Relaxed crystal structures

CaSiO3 (P21/c), relaxed in r2SCAN0:
{"group": "P2_1/c", "cell": {"a": 7.051, "b": 7.288, "c": 15.36, "beta": 95.53}, "sites": [["Ca", "4e", 0.029, 0.1245, 0.2525], ["Ca", "4e", 0.2602, 0.6266, 0.5997], ["Ca", "4e", 0.2634, 0.1217, 0.6021], ["Si", "4e", 0.2309, 0.1586, 0.9074], ["Si", "4e", 0.2308, 0.5923, 0.9074], ["Si", "4e", 0.4432, 0.6238, 0.3017], ["O", "4e", 0.0352, 0.639, 0.8495], ["O", "4e", 0.0363, 0.1126, 0.8482], ["O", "4e", 0.2345, 0.1227, 0.0089], ["O", "4e", 0.2373, 0.6275, 0.0095], ["O", "4e", 0.272, 0.1242, 0.39], ["O", "4e", 0.3001, 0.6238, 0.2147], ["O", "4e", 0.3308, 0.1253, 0.2009], ["O", "4e", 0.4056, 0.6971, 0.8643], ["O", "4e", 0.4068, 0.0553, 0.864]]}

SiO2 (I-43m), relaxed in r2SCAN0:
{"group": "I-43m", "cell": {"a": 8.773}, "sites": [["Si", "12d", 0.25, 0.5, 0], ["O", "24g", 0.1456, 0.1456, 0.4654]]}

SiO2 (Ia-3d), relaxed in r2SCAN0:
{"group": "Ia-3d", "cell": {"a": 13.478}, "sites": [["Si", "48g", 0.125, 0.6614, 0.5886], ["O", "96h", 0.1072, 0.1324, 0.7212]]}

SiO2 (Ia-3d), relaxed in r2SCAN0:
{"group": "Ia-3d", "cell": {"a": 10.089}, "sites": [["Si", "24d", 0.375, 0, 0.25], ["O", "48g", 0.4672, 0.125, 0.2172]]}

SiO2 (Ia-3), relaxed in r2SCAN0:
{"group": "Ia-3", "cell": {"a": 8.429}, "sites": [["Si", "16c", 0.1084, 0.1084, 0.1084], ["O", "8a", 0, 0, 0], ["O", "24d", 0.1778, 0, 0.25]]}

SiO2 (Pa-3), relaxed in r2SCAN0:
{"group": "Pa-3", "cell": {"a": 10.373}, "sites": [["Si", "24d", 0.0444, 0.1441, 0.2757], ["O", "24d", 0.0429, 0.2469, 0.1591], ["O", "24d", 0.0705, 0.2829, -0.0906]]}

SiO2 (P213), relaxed in r2SCAN0:
{"group": "P2_13", "cell": {"a": 7.108}, "sites": [["Si", "4a", 0.2789, 0.2789, 0.2789], ["Si", "4a", 0.0199, 0.0199, 0.0199], ["O", "4a", 0.1493, 0.1493, 0.1493], ["O", "12b", 0.6392, 0.6587, 0.0489]]}
